Relaxed surfaces of CsYSe2 (R-3m)

Miller indices refer to the conventional cell with roughly a = 4.2 Å, c = 24.7 Å. A slab's termination, or an adsorbate's site, needn't be the most stable one. Unless it was free, the lattice is the bulk crystal's, which may come from another functional.

A (10-14) slab (5 Cs, 10 Se and 5 Y atoms), relaxed in r2SCAN+rVV10:
20
Lattice="4.2144 0 0 0 9.6328 0 0 0 29.5083" pbc="T T F"
Cs 2.107 3.998 8.118
Se 0 6.971 8.2
Se 0 1.138 8.693
Y 2.107 8.774 8.715
Se 2.107 8.822 11.46
Y 0 1.185 11.585
Cs 0 5.92 11.597
Se 2.107 3.109 11.831
Se 0 1.03 14.471
Y 2.107 2.973 14.754
Cs 2.107 7.789 14.754
Se 0 4.915 15.038
Se 2.107 2.836 17.678
Cs 0 0.025 17.911
Y 0 4.761 17.923
Se 2.107 6.755 18.048
Se 0 4.807 20.815
Y 2.107 6.804 20.793
Se 0 8.607 21.309
Cs 2.107 1.947 21.391

A (0001) slab (4 Cs, 8 Se and 4 Y atoms), relaxed in r2SCAN+rVV10:
16
Lattice="4.2144 0 0 0 7.2996 0 0 0 33.0063" pbc="T T F"
Cs 0 7.296 8.532
Se 0 2.444 10.781
Se 2.107 6.074 10.789
Y 2.107 1.241 12.342
Y 0 4.843 12.343
Se 2.107 3.659 13.905
Se 0 7.29 13.89
Cs 0 2.421 16.511
Cs 2.107 6.096 16.496
Se 2.107 1.226 19.116
Se 0 4.858 19.101
Y 2.107 3.673 20.663
Y 0 7.275 20.664
Se 0 2.443 22.217
Se 2.107 6.072 22.225
Cs 2.107 1.22 24.475

A (10-17) slab (12 Cs, 24 Se and 12 Y atoms), relaxed in r2SCAN+rVV10:
48
Lattice="8.4289 0 0 -2.1072 11.901 0 0 0 31.6769" pbc="T T F"
Cs 6.322 11.418 8.083
Se 0 9.073 9.229
Se 4.215 9.074 9.229
Se 0.004 5.291 9.723
Se 4.211 5.313 9.734
Y 2.105 7.199 9.753
Y 6.325 7.184 9.789
Cs 2.15 2.58 10.612
Cs 6.278 2.576 10.601
Se 2.107 11.843 11.733
Se 6.322 11.851 11.673
Y 0.013 9.923 11.984
Y 4.201 9.922 11.981
Se 2.106 7.954 12.391
Se 6.323 7.963 12.417
Cs 0.001 5.196 13.317
Cs 4.213 5.207 13.329
Se 2.108 2.539 14.296
Se 6.321 2.539 14.284
Y -0.001 0.594 14.545
Y 4.216 0.585 14.548
Se -0.009 10.541 14.801
Se 4.223 10.539 14.799
Cs 2.104 7.834 15.829
Cs 6.325 7.836 15.847
Se 0.009 5.129 16.876
Se 4.206 5.131 16.878
Y 2.108 3.175 17.132
Y 6.32 3.185 17.129
Se -0.001 1.23 17.381
Se 4.215 1.231 17.393
Cs 4.216 10.464 18.348
Cs -0.001 10.475 18.36
Se 2.106 7.707 19.26
Se 6.323 7.716 19.286
Y -0.013 5.748 19.693
Y 4.228 5.749 19.696
Se 6.322 3.827 19.944
Se 2.107 3.819 20.004
Cs -0.043 1.189 21.065
Cs 4.258 1.194 21.076
Y 2.104 8.487 21.888
Y 6.324 8.472 21.924
Se 4.218 10.357 21.942
Se -0.004 10.38 21.954
Se 0 6.597 22.448
Se 4.214 6.597 22.448
Cs 2.107 4.252 23.594

A (10-11) slab (8 Cs, 16 Se and 8 Y atoms), relaxed in r2SCAN+rVV10:
32
Lattice="8.4289 0 0 -2.1072 8.4017 0 0 0 30.8254" pbc="T T F"
Cs -0.013 0.363 7.816
Se 2.086 2.853 8.97
Se 6.343 2.88 8.961
Y 4.205 4.226 10.163
Y 0.009 4.263 10.191
Se 2.121 6.082 10.949
Se 6.31 6.145 10.878
Cs 2.159 0.45 11.62
Cs 6.271 0.457 11.616
Se -0.011 3.218 12.732
Se 4.226 3.225 12.726
Y 2.108 5.003 13.62
Y 6.321 5.026 13.612
Se 0.001 6.71 14.563
Se 4.213 6.7 14.581
Cs -0.004 1.054 15.408
Cs 4.218 1.06 15.418
Se 6.323 3.816 16.244
Se 2.106 3.806 16.262
Y 0 5.513 17.205
Y 4.215 5.49 17.214
Se 2.119 7.298 18.093
Se 6.31 7.291 18.1
Cs 2.056 1.664 19.205
Cs 6.372 1.657 19.209
Se -0.014 4.433 19.877
Se 4.226 4.371 19.947
Y 2.098 6.253 20.635
Y 6.331 6.29 20.663
Se 4.193 7.636 21.865
Se 0.021 7.663 21.855
Cs 4.227 1.751 23.009
